Relaxed surfaces of GaAs (P31m)

Miller indices refer to the conventional cell with roughly a = 13.8 Å, c = 9.8 Å. A slab's termination, or an adsorbate's site, needn't be the most stable one. Unless it was free, the lattice is the bulk crystal's, which may come from another functional.

A (10-10) slab (35 As and 35 Ga atoms), relaxed in r2SCAN+rVV10 with the first 24 atoms held:
70
Lattice="9.7537 0 0 0 13.8383 0 0 0 24.1733" pbc="T T F"
As 8.958 2.295 10.944
Ga 9.641 13.769 10.869
Ga 6.524 2.309 10.97
Ga 3.25 4.622 10.98
As 5.688 4.611 10.955
As 2.42 6.919 10.965
Ga 9.729 6.919 10.965
Ga 6.51 9.22 10.976
As 8.946 9.227 10.962
Ga 3.301 11.534 10.962
As 5.724 11.532 10.964
As 2.376 13.807 10.993
Ga 3.25 8.081 12.946
As 5.688 1.146 12.956
Ga 3.25 1.162 12.978
As 2.427 3.466 12.974
Ga 9.724 3.454 12.952
Ga 6.51 5.759 12.952
As 8.946 5.768 12.965
As 5.688 8.065 12.968
As 2.427 10.385 12.951
Ga 9.724 10.373 12.972
Ga 6.51 12.678 12.972
As 8.946 12.687 12.959
As 5.779 4.818 6.71
As 2.51 7.051 6.748
As 9.08 9.326 6.728
As 5.954 11.653 6.71
As 9.078 2.212 6.76
Ga 6.887 2.751 7.286
Ga 3.494 4.94 7.41
Ga 0.199 7.199 7.444
Ga 6.802 9.448 7.397
Ga 3.947 11.064 7.626
As 9.074 12.872 8.668
Ga 9.613 3.309 8.774
As 5.754 1.165 8.872
Ga 6.491 5.725 8.885
Ga 3.209 7.977 8.906
Ga 9.528 10.5 8.898
As 2.345 3.482 8.961
As 8.933 5.695 9.006
As 5.668 8.043 8.994
Ga 6.671 12.693 8.971
As 2.308 10.295 9.071
Ga 3.445 1.404 9.39
As 5.672 4.583 14.943
As 2.417 6.895 14.937
Ga 6.469 2.265 15.028
As 8.916 2.28 14.955
Ga 3.225 4.581 15.034
Ga 9.722 6.871 15.036
Ga 6.471 9.184 15.036
As 8.919 9.187 14.962
Ga 3.217 11.491 15.023
As 5.664 11.499 14.952
As 2.414 13.809 14.955
Ga 9.719 13.806 15.024
Ga 3.47 1.473 16.524
Ga 0.214 3.771 16.527
Ga 6.723 6.075 16.52
Ga 3.468 8.384 16.515
Ga 0.216 10.695 16.522
Ga 6.719 12.998 16.521
As 5.783 1.284 17.19
As 2.532 3.596 17.19
As 9.034 5.896 17.198
As 5.778 8.197 17.191
As 2.532 10.51 17.183
As 9.033 12.819 17.186

A (10-10) slab (35 As and 35 Ga atoms), relaxed in r2SCAN+rVV10 with the first 22 atoms held:
70
Lattice="9.7537 0 0 0 13.8383 0 0 0 23.971" pbc="T T F"
Ga 3.418 8.305 10.578
As 2.376 3.451 10.939
Ga 6.663 5.744 10.942
Ga 3.25 1.135 10.98
As 5.688 1.162 10.977
Ga 9.641 3.577 10.969
As 5.751 8.05 11.019
As 2.376 10.419 10.994
Ga 6.51 12.698 10.982
As 8.946 12.682 10.981
Ga 9.641 10.33 11.088
As 9.064 5.908 11.227
Ga 9.724 0.012 12.978
Ga 6.524 2.301 12.978
As 8.958 2.33 12.978
Ga 3.418 4.148 12.978
As 5.751 4.658 12.978
As 9.064 8.941 12.978
Ga 6.663 9.27 12.978
Ga 3.301 11.529 12.978
As 5.724 11.531 12.978
As 2.427 13.825 12.978
As 5.78 1.277 6.743
As 9.056 5.916 6.741
As 5.791 8.205 6.727
As 2.5 10.522 6.745
As 2.538 3.607 6.782
As 9.026 12.806 6.758
Ga 3.465 8.388 7.346
Ga 3.477 1.476 7.423
Ga 0.207 3.786 7.423
Ga 6.74 6.074 7.388
Ga 0.184 10.679 7.448
Ga 6.714 12.994 7.421
Ga 6.481 2.266 8.898
Ga 3.276 4.594 8.922
Ga 6.478 9.187 8.895
Ga 3.218 11.503 8.894
Ga 9.707 13.799 8.917
As 8.924 2.281 8.994
As 5.71 4.592 8.988
Ga 9.618 6.792 9.015
As 2.374 6.887 8.95
As 8.921 9.169 9.019
As 5.664 11.502 9
As 2.405 13.814 8.984
As 8.979 5.802 14.638
As 5.723 8.038 14.944
Ga 9.635 10.291 14.928
Ga 3.219 1.104 15.042
As 5.667 1.138 14.964
As 2.362 3.431 15.007
As 2.374 10.404 14.968
Ga 6.491 12.665 15.043
As 8.936 12.657 14.967
Ga 9.62 3.511 15.07
Ga 6.603 5.722 15.096
Ga 3.425 8.328 15.57
Ga 0.074 7.173 16.363
Ga 0.204 0.329 16.539
Ga 3.548 4.938 16.484
Ga 6.771 9.56 16.527
Ga 3.477 11.9 16.533
Ga 6.728 2.617 16.551
As 2.527 0.173 17.215
As 9.033 2.443 17.231
As 5.813 4.748 17.226
As 2.394 6.947 17.182
As 9.078 9.34 17.16
As 5.787 11.67 17.196

A (11-20) slab (70 As and 70 Ga atoms), relaxed in r2SCAN+rVV10 with the first 47 atoms held:
140
Lattice="9.7537 0 0 0 23.9686 0 0 0 26.8362" pbc="T T F"
As 9.064 11.984 10.856
Ga 3.418 9.584 11.493
Ga 3.418 14.384 11.493
Ga 3.25 1.998 11.743
As 5.688 2.001 11.716
Ga 3.25 5.976 11.716
As 5.688 5.998 11.732
As 5.751 10.026 11.747
As 5.751 13.943 11.747
Ga 3.25 17.992 11.716
As 5.688 17.97 11.732
Ga 3.25 21.971 11.743
As 5.688 21.968 11.716
As 2.427 0 12.891
Ga 9.724 0 12.867
As 2.42 3.995 12.878
Ga 9.729 3.995 12.878
As 2.376 7.961 12.91
Ga 9.641 8.086 12.947
Ga 9.641 15.883 12.947
As 2.376 16.007 12.91
As 2.42 19.974 12.878
Ga 9.729 19.974 12.878
As 9.064 10.233 13.889
As 9.064 13.735 13.889
Ga 6.51 1.996 14.019
As 8.946 1.997 14.035
Ga 6.51 5.982 14.039
As 8.946 5.995 14.03
Ga 6.51 17.987 14.039
As 8.946 17.973 14.03
Ga 6.51 21.973 14.019
As 8.946 21.971 14.035
Ga 6.663 9.948 14.054
Ga 6.663 14.02 14.054
As 5.751 11.984 15.14
Ga 3.301 0 15.188
As 5.724 0 15.186
Ga 3.25 4.01 15.175
As 5.688 3.985 15.186
Ga 3.301 7.992 15.183
As 5.724 7.99 15.184
Ga 3.301 15.976 15.183
As 5.724 15.978 15.184
Ga 3.25 19.958 15.175
As 5.688 19.983 15.186
Ga 3.418 11.984 15.649
As 9.127 1.262 7.026
As 9.139 6.744 7.042
As 9.139 17.225 7.042
As 9.127 22.707 7.026
As 9.149 9.265 7.073
As 9.149 14.703 7.073
Ga 3.048 3.974 7.436
Ga 3.048 19.994 7.436
Ga 3.119 11.984 7.478
Ga 6.938 1.94 7.669
Ga 6.949 6.049 7.662
Ga 6.953 9.933 7.657
Ga 6.953 14.035 7.657
Ga 6.949 17.92 7.662
Ga 6.938 22.029 7.669
As 5.748 3.999 8.164
As 5.772 11.984 8.187
As 5.748 19.97 8.164
As 5.591 0 8.269
As 5.603 7.989 8.262
As 5.603 15.979 8.262
Ga 3.236 7.959 8.82
Ga 3.236 16.01 8.82
Ga 3.235 0 8.891
Ga 0.013 1.914 9.378
As 2.463 2.176 9.389
As 2.451 5.798 9.368
Ga 9.752 6.083 9.393
As 2.424 10.146 9.362
As 2.424 13.822 9.362
Ga 9.752 17.885 9.393
As 2.451 18.171 9.368
As 2.463 21.792 9.389
Ga 0.013 22.054 9.378
Ga 9.663 10.016 9.462
Ga 9.663 13.952 9.462
Ga 6.509 3.999 10.542
As 8.955 3.995 10.496
Ga 6.664 11.984 10.517
Ga 6.509 19.969 10.542
As 8.955 19.974 10.496
Ga 6.507 0 10.608
As 8.942 0 10.626
Ga 6.523 7.987 10.609
Ga 6.523 15.982 10.609
As 8.957 8.001 10.656
As 8.957 15.968 10.656
Ga 9.723 9.975 16.175
Ga 9.723 13.993 16.175
As 2.398 1.987 16.321
Ga 0.048 5.972 16.283
Ga 0.048 17.996 16.283
As 2.398 21.981 16.321
Ga 9.675 1.818 16.364
As 2.484 6.004 16.389
As 2.431 9.94 16.419
As 2.431 14.029 16.419
As 2.484 17.964 16.389
Ga 9.675 22.15 16.364
As 8.799 3.965 17.337
As 8.802 11.984 17.347
As 8.799 20.004 17.337
As 8.803 7.978 17.361
As 8.803 15.99 17.361
Ga 6.525 0 17.522
Ga 6.263 4.014 17.618
Ga 6.232 7.983 17.617
Ga 6.256 11.984 17.631
Ga 6.232 15.985 17.617
Ga 6.263 19.955 17.618
As 8.993 0 17.794
Ga 3.564 2.403 18.406
Ga 3.564 21.566 18.406
Ga 3.375 6.024 18.721
Ga 3.375 17.944 18.721
Ga 3.376 9.977 18.777
Ga 3.376 13.992 18.777
As 5.829 1.949 18.896
As 5.792 5.996 18.949
As 5.798 9.983 18.937
As 5.798 13.986 18.937
As 5.792 17.972 18.949
As 5.829 22.02 18.896
Ga 0.666 3.902 18.986
Ga 0.667 7.976 19.02
Ga 0.661 11.984 19.006
Ga 0.667 15.993 19.02
Ga 0.666 20.067 18.986
As 2.66 3.956 20.095
As 2.627 11.984 20.139
As 2.66 20.012 20.095
As 2.636 7.977 20.157
As 2.636 15.991 20.157
